Relaxed structures from a DFT study of the Cu adatom on Al-terminated θ-CuAl2(211)

They can include metastable forms and reference structures, such as a clean host or a free molecule. Learned potentials proposed many of the starting structures, and made any amorphous part.

A slab (Al64Cu29), relaxed in r2SCAN with the first 32 atoms held:
93
Lattice="11.0825 -7.5683 0 8.4187 7.5683 0 0 0 23" pbc="T T F"
Cu 5.617 -3.674 6.5
Cu 10.492 -3.674 6.5
Cu 15.367 -3.674 6.5
Cu 9.16 3.895 6.5
Al 1.842 0.424 6.713
Al 6.718 0.424 6.713
Al 11.593 0.424 6.713
Al 16.468 0.424 6.713
Al 4.36 -1.512 7.033
Al 9.235 -1.512 7.033
Al 14.111 -1.512 7.033
Al 7.904 6.056 7.033
Al 8.054 -4.106 7.138
Al 12.93 -4.106 7.138
Al 6.722 3.463 7.138
Al 11.598 3.463 7.138
Al 10.572 -6.042 7.459
Al 4.365 1.526 7.459
Al 9.24 1.526 7.459
Al 14.115 1.526 7.459
Cu 6.798 -1.944 7.671
Cu 11.673 -1.944 7.671
Cu 16.548 -1.944 7.671
Cu 10.341 5.624 7.671
Cu 3.104 -0.215 8.843
Cu 7.979 -0.215 8.843
Cu 12.854 -0.215 8.843
Cu 17.73 -0.215 8.843
Al 5.537 -3.685 9.055
Al 10.412 -3.685 9.055
Al 15.287 -3.685 9.055
Al 9.08 3.884 9.055
Al 6.745 1.933 9.339
Al 11.612 1.932 9.347
Al 16.49 1.933 9.337
Al 12.959 -5.633 9.36
Al 5.551 -0.618 9.446
Al 10.421 -0.609 9.421
Al 15.303 -0.619 9.441
Al 9.098 6.952 9.43
Al 12.942 -2.589 9.737
Al 6.739 4.981 9.736
Al 8.062 -2.574 9.759
Al 11.602 4.991 9.765
Cu 10.536 -6.059 9.982
Cu 4.312 1.512 10.007
Cu 9.196 1.515 9.99
Cu 14.072 1.517 9.986
Cu 5.499 3.246 11.146
Cu 6.825 -4.315 11.173
Cu 11.706 -4.328 11.176
Cu 10.361 3.242 11.183
Al 3.058 -0.234 11.381
Al 7.934 -0.226 11.361
Al 12.789 -0.223 11.353
Al 17.671 -0.222 11.356
Al 10.445 -2.137 11.549
Al 9.245 -4.678 11.594
Al 15.313 -2.169 11.58
Al 5.573 -2.137 11.593
Al 12.789 2.896 11.608
Al 9.123 5.432 11.579
Al 14.134 -4.726 11.71
Al 7.913 2.853 11.65
Al 11.767 -6.675 12.166
Al 5.555 0.9 12.152
Al 10.414 0.902 12.189
Al 15.307 0.897 12.167
Cu 8.026 -2.562 12.314
Cu 12.898 -2.564 12.264
Cu 6.707 5.002 12.273
Cu 11.564 5.001 12.324
Cu 9.223 -0.835 13.539
Cu 14.076 -0.814 13.529
Cu 7.855 6.759 13.545
Cu 4.335 -0.871 13.592
Cu 2.957 1.268 13.672
Al 5.742 3.202 13.735
Al 9.258 -6.227 13.804
Al 7.144 -4.464 13.761
Al 12.085 -4.517 13.779
Al 12.81 1.336 13.804
Al 10.652 3.091 13.775
Al 6.754 -1.156 13.929
Al 16.476 -1.156 13.886
Al 11.621 -1.137 13.875
Al 1.852 -1.018 13.869
Al 7.89 1.323 13.864
Al 9.684 -3.36 14.047
Al 14.441 -3.293 14.133
Al 13.147 4.161 14.084
Al 8.302 4.276 14.077
Al 5.272 0.913 14.957

A slab (Al64Cu29), relaxed in r2SCAN with the first 32 atoms held:
93
Lattice="11.0825 -7.5683 0 8.4187 7.5683 0 0 0 23" pbc="T T F"
Cu 5.617 -3.674 6.5
Cu 10.492 -3.674 6.5
Cu 15.367 -3.674 6.5
Cu 9.16 3.895 6.5
Al 1.842 0.424 6.713
Al 6.718 0.424 6.713
Al 11.593 0.424 6.713
Al 16.468 0.424 6.713
Al 4.36 -1.512 7.033
Al 9.235 -1.512 7.033
Al 14.111 -1.512 7.033
Al 7.904 6.056 7.033
Al 8.054 -4.106 7.138
Al 12.93 -4.106 7.138
Al 6.722 3.463 7.138
Al 11.598 3.463 7.138
Al 10.572 -6.042 7.459
Al 4.365 1.526 7.459
Al 9.24 1.526 7.459
Al 14.115 1.526 7.459
Cu 6.798 -1.944 7.671
Cu 11.673 -1.944 7.671
Cu 16.548 -1.944 7.671
Cu 10.341 5.624 7.671
Cu 3.104 -0.215 8.843
Cu 7.979 -0.215 8.843
Cu 12.854 -0.215 8.843
Cu 17.73 -0.215 8.843
Al 5.537 -3.685 9.055
Al 10.412 -3.685 9.055
Al 15.287 -3.685 9.055
Al 9.08 3.884 9.055
Al 12.932 -5.642 9.323
Al 11.624 1.941 9.346
Al 16.482 1.932 9.337
Al 5.552 -0.625 9.443
Al 10.422 -0.609 9.428
Al 15.3 -0.61 9.419
Al 6.757 1.931 9.374
Al 9.095 6.952 9.436
Al 12.934 -2.576 9.743
Al 6.732 4.968 9.72
Al 8.058 -2.578 9.773
Al 11.607 4.994 9.76
Cu 10.525 -6.058 9.984
Cu 4.329 1.514 9.975
Cu 9.191 1.517 10.021
Cu 14.064 1.514 9.99
Cu 6.813 -4.323 11.173
Cu 11.668 -4.322 11.191
Cu 5.505 3.22 11.214
Cu 10.395 3.252 11.154
Al 7.974 -0.251 11.393
Al 3.045 -0.183 11.368
Al 12.788 -0.216 11.357
Al 17.657 -0.231 11.365
Al 14.094 -4.643 11.533
Al 9.221 -4.726 11.615
Al 5.564 -2.144 11.592
Al 10.436 -2.138 11.572
Al 15.344 -2.131 11.555
Al 9.148 5.431 11.579
Al 7.959 2.84 11.733
Al 12.792 2.859 11.678
Al 5.614 0.861 12.127
Al 11.743 -6.613 12.205
Cu 12.898 -2.526 12.241
Al 10.434 0.906 12.19
Al 15.261 0.875 12.157
Cu 6.768 4.992 12.206
Cu 11.558 5.022 12.329
Cu 8.034 -2.589 12.35
Cu 14.145 -0.887 13.511
Cu 4.321 -0.768 13.542
Cu 7.832 6.803 13.536
Cu 9.237 -0.884 13.618
Cu 14.724 -3.488 13.706
Al 7.051 -4.469 13.759
Al 12.221 -4.359 13.772
Al 17.444 1.205 13.831
Al 3.261 1.484 13.849
Al 5.889 3.087 13.823
Al 10.553 3.165 13.765
Al 11.667 -1.248 13.926
Al 6.724 -1.077 13.875
Al 1.848 -0.96 13.866
Al 12.846 1.281 13.859
Al 9.689 -3.506 14.027
Al 16.511 -1.49 13.998
Al 8.029 1.379 14.035
Al 13.119 4.284 14.121
Al 8.253 4.42 14.163
Al 10.414 0.832 15.069
